Relaxed point defects in Na3VO4 (Pnma)

Each is one defect in a periodic cell, named by the atoms that it adds and removes. Nearby atoms may have rearranged, and its site needn't be the most stable one. Unless it was free, the lattice is the bulk crystal's, which may come from another functional.

One interstitial He atom (HeNa12O16V4), relaxed in r2SCAN with the lattice free:
33
Lattice="0 7.0483 0 12.2178 0 -0.0341 -12.2018 0 -5.5141" pbc="T T T"
He -3.59 1.758 -5.341
O -7.291 1.758 -4.954
O 1.847 3.868 -4.491
O -0.597 5.282 -4.474
O 1.847 6.695 -4.491
Na 0.864 1.758 -4.407
Na -2.053 3.549 -4.415
V -5.075 5.282 -4.435
Na -2.053 7.015 -4.415
Na -8.174 3.546 -3.959
Na -8.174 7.018 -3.959
Na -5.301 1.758 -3.938
O -4.267 3.872 -3.875
O -6.712 5.282 -3.917
V 1.035 5.282 -3.94
O -4.267 6.691 -3.875
O -1.155 1.758 -3.442
O 1.063 5.282 -2.231
O 4.147 0.341 -1.707
V -1.124 1.758 -1.732
O 6.584 1.758 -1.675
O 4.147 3.174 -1.707
Na 8.058 0.013 -1.641
Na 8.058 3.502 -1.641
Na 5.153 5.282 -1.609
Na -0.958 5.282 -1.262
Na 1.946 0.012 -1.229
O -1.936 0.344 -1.179
O 0.506 1.758 -1.198
O -1.936 3.171 -1.179
Na 1.946 3.503 -1.229
V 4.951 1.758 -1.149
O 7.176 5.282 -0.633
